Relaxed surfaces of BrGeSe2Sb (R-3m)

Miller indices refer to the conventional cell with roughly a = 4.0 Å, c = 56.9 Å. A slab's termination, or an adsorbate's site, needn't be the most stable one. Unless it was free, the lattice is the bulk crystal's, which may come from another functional.

A (0001) slab (2 Br, 2 Ge, 2 Sb and 4 Se atoms), relaxed in r2SCAN+rVV10:
10
Lattice="4.0048 0 0 -2.0024 3.4683 0 0 0 30.6498" pbc="T T F"
Se 0 0 7.138
Sb 0 2.312 8.672
Se 2.002 1.156 10.599
Ge 0 0 12.16
Br 0 2.312 13.794
Br 2.002 1.156 16.856
Ge 0 0 18.49
Se 0 2.312 20.051
Sb 2.002 1.156 21.978
Se 0 0 23.512

A (0001) slab (2 Br, 2 Ge, 2 Sb and 4 Se atoms), relaxed in r2SCAN+rVV10:
10
Lattice="4.0048 0 0 -2.0024 3.4683 0 0 0 30.4711" pbc="T T F"
Br 0 0 7.11
Ge 0 2.312 8.742
Se 2.002 1.156 10.309
Sb 0 0 12.23
Se 0 2.312 13.771
Se 2.002 1.156 16.701
Sb 0 0 18.241
Se 0 2.312 20.162
Ge 2.002 1.156 21.729
Br 0 0 23.361
